Relaxed crystal structures

RbAg4As2 (R-3m), relaxed in r2SCAN:
{"group": "R-3m", "cell": {"a": 4.513, "c": 27.744}, "sites": [["Rb", "3a", 0, 0, 0], ["Ag", "6c", 0, 0, 0.1458], ["Ag", "6c", 0, 0, 0.4374], ["As", "6c", 0, 0, 0.2438]]}

RbPd4As2 (R-3m), relaxed in r2SCAN:
{"group": "R-3m", "cell": {"a": 4.353, "c": 26.764}, "sites": [["Rb", "3a", 0, 0, 0], ["Pd", "6c", 0, 0, 0.1435], ["Pd", "6c", 0, 0, 0.4379], ["As", "6c", 0, 0, 0.2343]]}

KPd3As2 (R-3m), relaxed in r2SCAN:
{"group": "R-3m", "cell": {"a": 4.297, "c": 25.322}, "sites": [["K", "3b", 0, 0, 0.5], ["Pd", "3a", 0, 0, 0], ["Pd", "6c", 0, 0, 0.3763], ["As", "6c", 0, 0, 0.2731]]}

KPd2As (R-3m), relaxed in r2SCAN:
{"group": "R-3m", "cell": {"a": 4.361, "c": 38.202}, "sites": [["K", "6c", 0, 0, 0.2748], ["Pd", "6c", 0, 0, 0.1822], ["Pd", "6c", 0, 0, 0.457], ["As", "6c", 0, 0, 0.1181]]}

K2Pd4As2F (R-3m), relaxed in r2SCAN:
{"group": "R-3m", "cell": {"a": 4.304, "c": 34.202}, "sites": [["K", "6c", 0, 0, 0.2935], ["Pd", "6c", 0, 0, 0.1849], ["Pd", "6c", 0, 0, 0.4496], ["As", "6c", 0, 0, 0.1134], ["F", "3a", 0, 0, 0]]}

CsPd4As2 (R-3m), relaxed in r2SCAN:
{"group": "R-3m", "cell": {"a": 4.356, "c": 27.973}, "sites": [["Cs", "3a", 0, 0, 0], ["Pd", "6c", 0, 0, 0.1445], ["Pd", "6c", 0, 0, 0.4408], ["As", "6c", 0, 0, 0.2314]]}

RbPd4As2 (R-3m), relaxed in r2SCAN:
{"group": "R-3m", "cell": {"a": 4.363, "c": 54.961}, "sites": [["Rb", "3a", 0, 0, 0], ["Rb", "3b", 0, 0, 0.5], ["Pd", "6c", 0, 0, 0.0701], ["Pd", "6c", 0, 0, 0.3841], ["Pd", "6c", 0, 0, 0.4414], ["Pd", "6c", 0, 0, 0.2416], ["As", "6c", 0, 0, 0.115], ["As", "6c", 0, 0, 0.2854]]}

Rb2Pd7As4 (R-3m), relaxed in r2SCAN:
{"group": "R-3m", "cell": {"a": 4.337, "c": 50.886}, "sites": [["Rb", "6c", 0, 0, 0.0786], ["Pd", "3a", 0, 0, 0], ["Pd", "6c", 0, 0, 0.1545], ["Pd", "6c", 0, 0, 0.4671], ["Pd", "6c", 0, 0, 0.3115], ["As", "6c", 0, 0, 0.2024], ["As", "6c", 0, 0, 0.362]]}

Na2Pd4As2Cl (R-3m), relaxed in r2SCAN:
{"group": "R-3m", "cell": {"a": 4.299, "c": 33.349}, "sites": [["Na", "6c", 0, 0, 0.2864], ["Pd", "6c", 0, 0, 0.1854], ["Pd", "6c", 0, 0, 0.448], ["As", "6c", 0, 0, 0.1121], ["Cl", "3a", 0, 0, 0]]}

Rb2Pd7As4 (R-3m), relaxed in PBEsol:
{"group": "R-3m", "cell": {"a": 4.304, "c": 50.311}, "sites": [["Rb", "6c", 0, 0, 0.0786], ["Pd", "3a", 0, 0, 0], ["Pd", "6c", 0, 0, 0.1546], ["Pd", "6c", 0, 0, 0.4674], ["Pd", "6c", 0, 0, 0.3111], ["As", "6c", 0, 0, 0.2028], ["As", "6c", 0, 0, 0.362]]}
